Relaxed structures from a DFT study of an O vacancy near the interface of amorphous Al2O3 on amorphous InGaZnO4

They can include metastable forms and reference structures, such as a clean host or a free molecule. Learned potentials proposed many of the starting structures, and made any amorphous part.

A periodic cell (Al104Ga40In40O315Zn40), relaxed in HSE06:
539
Lattice="11 11 0 -11 11 0 0 0 25.6374" pbc="T T T"
O -3.427 9.46 0.217
O 7.583 9.451 0.211
O 0.26 9.903 0.227
O 0.236 20.904 0.216
Ga -2.692 3.741 0.3
Ga -2.694 14.739 0.299
In 2.592 3.961 0.473
Zn -7.54 11.553 0.541
In 2.586 14.942 0.479
O -5.303 7.195 0.636
O 5.688 7.189 0.648
Zn -4.121 11.214 0.631
Zn 6.923 11.218 0.656
Zn 3.542 11.543 0.665
In -7.426 7.514 1.047
In -1.598 9.07 1.046
Ga -5.311 5.31 1.058
O -2.022 5.317 1.073
In -0.05 6.129 1.147
In 3.571 7.516 1.063
O 1.386 7.705 1.107
Ga -5.319 16.3 1.071
O -2.01 16.317 1.067
O 1.385 18.717 1.115
In -1.599 20.052 1.063
O -5.172 14.215 1.174
O 5.862 14.216 1.167
In -0.035 17.121 1.156
O 3.831 5.397 1.298
O 3.836 16.393 1.271
O -7.673 9.829 1.521
O -1.911 2.672 1.609
Zn 0 2.875 1.607
O 3.34 9.807 1.581
O -7.978 13.193 1.587
O 3.062 13.206 1.632
O -1.92 13.677 1.615
Zn -0.011 13.876 1.613
O 0.399 0.937 1.703
O 0.389 11.947 1.722
Zn 1.46 9.638 1.816
Zn -9.542 9.661 1.817
O 0.914 4.469 2.18
O 0.924 15.46 2.183
O -5.172 11.271 2.325
O 5.82 11.279 2.322
O -1.342 7.524 2.514
O -2.186 10.545 2.493
O 8.802 10.56 2.47
O -1.347 18.517 2.521
Ga -5.182 13.091 2.56
Ga 5.821 13.101 2.563
O -4.628 5.573 2.85
Zn -2.564 5.798 2.926
O -4.619 16.56 2.854
Zn -2.56 16.779 2.922
O -6.72 7.717 3.049
O 4.292 7.698 3.07
Ga -0.625 11.279 3.086
Ga 10.37 11.287 3.067
In -6.72 9.89 3.403
Ga -8.161 13.01 3.394
Ga 2.852 13.015 3.431
Zn -2.142 2.858 3.515
O 0.417 9.712 3.488
In 4.271 9.871 3.463
Zn -2.146 13.844 3.523
O 0.403 20.715 3.48
O 1.072 6.709 3.701
O 1.066 17.706 3.69
O -3.838 13.043 3.818
O 7.172 13.045 3.813
Ga -0.25 7.965 3.944
O -6.406 13.649 3.86
O 4.608 13.66 3.872
Ga -0.249 18.965 3.947
Ga 1.358 4.864 3.958
Zn -6.003 15.659 3.97
Zn 5 15.67 3.974
Ga 1.36 15.865 3.964
In -3.62 10.895 4.128
In 7.38 10.902 4.126
O -8.105 11.331 4.072
O 2.908 11.341 4.124
O -1.706 4.552 4.257
Zn 2.887 7.107 4.267
In -4.999 7.333 4.279
In 6.011 7.321 4.285
O -1.704 15.541 4.261
Zn 2.882 18.119 4.256
O 1.651 2.994 4.352
O -4.988 9.385 4.394
O 6.029 9.379 4.401
O 1.655 14.001 4.369
O -0.877 1.45 4.467
O -0.878 12.447 4.484
O 3.216 5.171 4.558
O 3.217 16.182 4.556
O -3.12 6.907 5.004
Zn -9.38 10.178 5.019
Zn 1.612 10.173 5.033
O -3.113 17.898 5.012
O -8.03 8.825 5.122
O 2.972 8.823 5.125
O -2.258 10.069 5.509
O 8.75 10.067 5.492
Ga -5.306 13.39 5.497
Ga 5.701 13.401 5.502
O -4.837 15.193 5.522
O 6.17 15.202 5.52
Zn 0.133 2.959 5.668
O -0.381 8.107 5.736
Zn 0.133 13.953 5.674
O -0.376 19.106 5.737
O 0.86 4.907 5.876
In -2.768 5.012 5.947
O -4.436 11.864 5.935
O 6.566 11.87 5.932
O 0.86 15.909 5.88
In -2.763 16.003 5.951
O -5.948 6.842 6.12
O 5.051 6.836 6.121
In 2.791 4.028 6.364
In 2.791 15.034 6.367
In -1.232 11.535 6.49
In 9.774 11.539 6.469
In -2.355 8.226 6.566
O -6.868 13.312 6.581
O 4.138 13.323 6.582
In -2.348 19.227 6.564
Zn 0.276 6.539 6.712
O -10.173 10.739 6.714
O 0.819 10.734 6.724
Zn 0.279 17.54 6.719
In -7.133 8.306 6.926
In 3.865 8.295 6.932
O -1.27 2.596 7.02
O -1.267 13.596 7.036
Zn -8.272 11.942 7.129
Zn 2.744 11.943 7.112
O 1.488 2.538 7.187
O 1.494 13.536 7.189
O -6.857 10.401 7.3
O 4.151 10.393 7.291
Zn -5.374 5.408 7.39
O -1.613 6.308 7.362
Zn -5.372 16.394 7.381
O -1.609 17.306 7.365
O 1.727 7.699 7.611
O 1.728 18.7 7.612
In -4.629 10.82 7.673
In 6.369 10.818 7.663
O -3.577 4.442 7.78
O -3.945 8.815 7.811
O 7.062 8.816 7.804
O -3.571 15.431 7.782
Ga 0.818 9.312 7.925
Ga 0.825 20.316 7.915
O 3.987 4.49 7.994
O 3.985 15.498 7.996
O 8.439 11.425 8.131
O -2.559 11.42 8.155
In -2.91 13.556 8.512
In 8.086 13.56 8.486
Ga -6.584 13.719 8.554
Ga 4.416 13.727 8.559
O -0.866 20.064 8.637
O -0.863 9.065 8.667
O -4.916 12.888 8.652
O 6.084 12.894 8.652
In 0.251 3.021 8.821
In 0.245 14.018 8.814
Zn -2.446 5.517 9.008
O -6.807 8.334 9.024
O 4.2 8.33 9.024
Zn -2.44 16.508 9.008
O -7.669 12.176 9.13
O 3.342 12.172 9.113
Ga -7.117 10.229 9.19
Ga 3.89 10.227 9.183
O -5.089 6.117 9.287
O 5.912 6.114 9.274
O 1.982 9.776 9.349
O -9.028 9.777 9.355
O -0.023 1.097 9.561
O -1.569 3.785 9.615
Zn 2.26 7.611 9.579
In -4.712 8.145 9.647
In 6.298 8.139 9.638
O -0.029 12.096 9.56
O -1.558 14.792 9.634
Zn 2.254 18.596 9.576
O -5.303 10.386 9.786
O 5.705 10.383 9.775
O 1.684 3.901 10.009
In -1.627 10.922 9.993
In 9.374 10.919 9.954
O 1.666 14.9 10.017
Zn 1.677 11.519 10.144
Ga -1.014 18.903 10.13
O -2.669 7.056 10.23
Ga -1.012 7.91 10.164
Zn -9.331 11.507 10.183
O -2.674 18.058 10.217
Ga 4.705 5.296 10.375
O 0.498 6.941 10.406
O -6.473 14.439 10.367
O 4.514 14.448 10.373
Ga 4.699 16.306 10.39
O 0.481 17.92 10.386
Zn 6.143 12.231 10.55
Zn -4.859 12.241 10.557
O -2.906 12.499 10.592
O 8.095 12.482 10.583
O 3.222 6.437 10.768
O 3.218 17.445 10.779
Ga 2.878 3.02 11.181
Ga 2.867 14.03 11.194
O -1.253 9.374 11.328
O -1.246 20.376 11.289
In 1.238 5.354 11.598
In 1.183 16.321 11.601
In -1.823 2.844 11.711
O 2.189 12.42 11.722
In -1.803 13.836 11.744
O -8.82 12.43 11.751
O -7.632 9.391 11.889
O 3.385 9.361 11.867
O -5.56 5.947 12.045
O 5.449 5.94 12.029
Zn -3.461 6.278 11.978
Ga -6.788 7.536 12.003
Ga 4.232 7.525 11.991
O -5.119 8.498 11.962
O 5.896 8.495 11.956
Zn -3.453 17.265 11.968
O -0.077 3.748 12.178
O -5.741 12.227 12.244
O 5.276 12.215 12.244
O -0.048 14.677 12.264
O -2.884 4.52 12.401
Zn -6.008 10.344 12.428
Zn 4.991 10.335 12.431
O -2.876 15.515 12.401
O 2.863 4.269 12.499
O 2.845 15.275 12.514
O -0.841 1.162 12.823
O -0.867 12.081 12.804
Ga 0.979 1.304 13.13
Ga -1.207 8.935 13.13
Ga 0.956 12.265 13.069
Ga -1.203 19.921 13.077
O -2.712 7.761 13.221
O -2.7 18.751 13.198
Ga 2.286 9.102 13.349
Zn 4.359 4.908 13.449
O 0.544 8.262 13.445
Ga -8.718 9.145 13.381
O 0.549 19.288 13.432
O 3.279 7.348 13.527
Zn 4.354 15.904 13.453
O 3.267 18.379 13.541
O 0.587 16.611 13.633
O 0.638 5.596 13.68
Ga -5.06 13.044 13.704
Ga 5.951 13.041 13.702
Ga -4.323 8.439 13.777
Ga 6.694 8.438 13.762
O -3.209 13.182 13.785
O 7.802 13.203 13.807
Al 0.003 4.004 13.927
O 1.543 10.744 13.925
O -9.49 10.773 13.992
O -5.116 14.848 14.028
O 5.876 14.84 14.022
Al -3.242 4.074 14.07
O -4.765 10.188 14.09
O 6.262 10.187 14.083
Al 0.072 14.99 14.053
Al -3.233 15.056 14.066
O 1.031 13.534 14.343
O 1.032 2.648 14.353
O 9.486 9.94 14.549
O -1.503 9.93 14.624
Al 0.659 17.973 14.642
Al 0.656 6.972 14.682
O -1.526 3.891 14.845
In -1.693 12.061 14.799
In 9.309 12.067 14.797
O -1.544 14.806 14.845
O -3.539 5.589 15.045
O -3.508 16.577 15.048
O 3.125 9.229 15.117
O -5.263 7.617 15.236
O 5.769 7.609 15.227
O -7.932 9.229 15.161
Al 3.662 7.509 15.342
O 4.151 5.704 15.364
Al -7.363 7.509 15.353
O 5.341 12.449 15.385
O -5.685 12.46 15.385
O 4.132 16.701 15.366
O -0.795 7.229 15.63
O -0.797 18.237 15.579
Al -9.087 10.434 15.746
Al 1.963 10.437 15.665
Al -4.825 10.937 15.689
Al 6.211 10.931 15.684
Al -5.168 5.695 15.847
O 1.993 6.773 15.768
Al -5.145 16.687 15.831
O 1.971 17.761 15.752
O 3.077 3.413 15.872
O 3.091 14.404 15.858
Al -1.171 19.976 15.988
Al 1.387 2.547 16.125
Al 2.491 5.063 16.135
Al -2.364 6.488 16.07
Al -1.158 8.967 16.09
Al 1.423 13.524 16.094
O 0.68 15.265 16.103
Al 2.458 16.046 16.107
Al -2.347 17.491 16.073
O -3.181 11.319 16.224
O 7.854 11.293 16.24
O -8.781 12.018 16.345
O 2.259 11.999 16.321
O -0.48 1.893 16.392
O 0.705 4.278 16.385
O -2.809 8.246 16.377
O 8.219 8.255 16.384
O 0.488 9.655 16.38
Al -6.397 13.768 16.435
Al 4.614 13.756 16.426
O -0.454 12.872 16.465
O 0.4 20.686 16.467
Al -1.159 3.58 16.68
Al -1.152 14.577 16.665
O -5.486 9.757 16.809
O 5.557 9.754 16.805
O -5.231 15.101 16.785
O 5.756 15.101 16.786
Al -4.491 8.226 16.94
Al 6.536 8.222 16.941
O -2.088 5.134 17.206
O -2.9 13.807 17.245
O 8.079 13.789 17.236
O -2.044 16.142 17.205
O -7.057 7.668 17.306
O 3.986 7.679 17.301
O -4.354 6.402 17.371
O -4.313 17.394 17.361
Al -3.71 4.296 17.633
Al -3.694 15.317 17.626
O -8.312 10.164 17.711
O 2.746 10.164 17.703
Al 7.938 12.139 17.794
Al -3.093 12.154 17.777
O 2.598 5.238 17.896
Al -6.837 9.317 17.851
Al 4.215 9.323 17.854
O -6.707 12.937 17.942
O 4.319 12.918 17.936
O 2.516 16.212 17.875
O 1.523 2.559 18.136
Al 1.002 9.583 18.089
O 1.552 13.576 18.072
Al -8.379 12.065 18.176
Al 2.651 12.052 18.154
Al 0.95 20.596 18.193
Al 2.721 17.876 18.349
Al 2.761 6.902 18.351
O -0.717 3.5 18.528
Al 1.123 4.344 18.501
O -0.809 9.094 18.543
O -0.662 14.514 18.503
O 1.388 7.955 18.579
O -4.507 11.539 18.642
Al -0.101 12.787 18.639
O 1.356 18.931 18.578
O -4.271 8.5 18.72
O 6.757 8.492 18.724
O 6.521 11.526 18.668
O -1.665 11.809 18.75
Al 1.161 15.299 18.661
Al -0.099 1.825 18.789
O 0.091 5.768 18.834
O 0.879 11.204 18.834
O 9.345 11.839 18.814
O -0.764 20.127 18.785
O -10.129 11.23 18.941
O 0.137 16.738 18.981
Al -3.803 6.786 19.145
Al -1.547 5.056 19.208
Al -1.532 16.039 19.231
Al -3.783 17.777 19.151
O -3.545 4.739 19.335
O -2.069 6.841 19.331
Al -0.31 7.439 19.264
O -3.529 15.739 19.334
O -2.048 17.819 19.334
Al -0.307 18.439 19.343
Al -5.877 12.503 19.474
Al 5.135 12.496 19.479
O -6.46 9.345 19.633
O 4.574 9.354 19.635
Al -1.518 10.297 19.647
Al -4.623 9.971 19.792
Al 6.418 9.965 19.8
Al 9.546 10.381 19.789
O -7.639 11.863 19.882
O 3.362 11.876 19.893
O 3.477 6.77 19.962
O 3.464 17.733 19.952
O 1.836 4.302 20.307
O -5.049 6.39 20.356
O 5.96 6.388 20.35
O 0.457 12.913 20.447
O 1.907 15.221 20.354
O -3.004 10.164 20.5
O -5.018 13.806 20.452
O 5.983 13.802 20.458
O 0.396 1.946 20.558
O 8.026 10.171 20.559
Al -6.154 7.765 20.736
Al 4.856 7.768 20.739
Al 0.972 11.198 20.718
O -8.97 9.7 20.825
O 2.065 9.762 20.848
Al -9.943 11.257 20.848
Al -4.858 15.623 20.787
Al 6.157 15.625 20.788
O -1.23 4.731 20.936
Al -7.272 10.445 20.948
O 5.595 11.348 20.894
O -5.409 11.356 20.876
Al 2.944 5.483 21.037
O 0.111 7.475 20.989
Al 3.762 10.453 20.952
O -1.246 15.687 20.963
O -0.556 10.368 21.077
Al 2.96 16.467 21.061
O 0.067 18.474 21.078
O 10.473 10.533 21.267
Al 1.314 3.072 21.462
O -4.806 8.789 21.455
O 6.209 8.773 21.454
Al 1.313 13.988 21.48
O 4.37 4.576 21.629
O 4.385 15.57 21.651
Al 0.066 5.79 21.803
Al 1.664 8.175 21.761
Al -4.414 12.665 21.81
Al 6.605 12.666 21.81
Al 0.052 16.751 21.823
Al 1.657 19.154 21.776
O -7.389 8.242 22.002
O 3.63 8.285 22
O 1.841 6.308 22.149
Al -3.416 9.626 22.129
O 1.824 17.274 22.145
Al 7.564 9.606 22.159
O -2.751 13.337 22.247
O 8.26 13.353 22.229
O -3.813 4.857 22.303
O -3.831 15.846 22.31
Al -2.121 4.224 22.381
Al -2.153 15.174 22.399
O 0.993 11.468 22.531
O 2.699 13.443 22.507
O -8.338 13.512 22.514
O 0.441 4.03 22.632
O 0.46 14.973 22.636
O -7.142 10.931 22.726
O 3.87 10.937 22.758
Al -0.399 10.237 22.863
Al -6.867 14.368 22.917
Al 4.152 14.352 22.914
O -1.948 9.08 22.98
O -4.008 11.111 23.013
O 7.006 11.1 23.025
O -1.986 20.008 23.018
Al -0.518 21.114 22.959
O -1.22 5.952 23.075
Al -8.691 11.785 23.074
O -5.402 13.391 23.123
O 5.615 13.377 23.129
O -1.218 16.887 23.115
O 0.758 8.855 23.265
Al 2.464 11.843 23.303
O 0.773 19.896 23.288
O -5.962 6.464 23.609
O 5.021 6.462 23.603
Al -6.85 7.927 23.626
Al 4.144 7.931 23.625
Al -4.42 5.761 23.707
Al 5.354 10.85 23.73
Al -5.675 10.855 23.706
Al -4.449 16.739 23.716
Al -1.723 7.469 23.751
Al 8.71 12.735 23.833
Al -1.745 18.388 23.794
Al -2.326 12.695 23.86
O 10.039 11.53 24.093
O -1.684 3.543 24.181
O -3.418 7.166 24.184
O -5.644 9.146 24.24
O 5.374 9.137 24.235
O -1.017 11.52 24.172
O -1.694 14.515 24.197
O -3.436 18.127 24.211
Al 0.103 3.927 24.317
Al 0.09 14.918 24.321
O -6.918 14.512 24.682
O 4.072 14.468 24.679
O 2.821 19.036 24.748
O 2.831 8.065 24.76
O -8.928 11.503 24.797
Al 1.038 8.394 25
O 2.137 11.522 24.96
Al -5.294 13.646 25.018
Al 5.727 13.643 25.018
Al 1.045 19.395 25.019
O -4.305 4.608 25.095
O -4.31 15.602 25.109
O 1.002 5.119 25.221
O -0.736 7.66 25.218
Al -4.451 8.221 25.175
Al 6.546 8.209 25.19
O -5.825 11.816 25.21
O 5.203 11.812 25.226
O -3.51 12.95 25.178
O 7.526 12.947 25.162
O 0.997 16.113 25.22
O -0.727 18.646 25.219
O 0.54 2.555 25.321
O 0.568 13.556 25.328
Al 0.435 0.734 25.46
Al 0.427 11.731 25.487
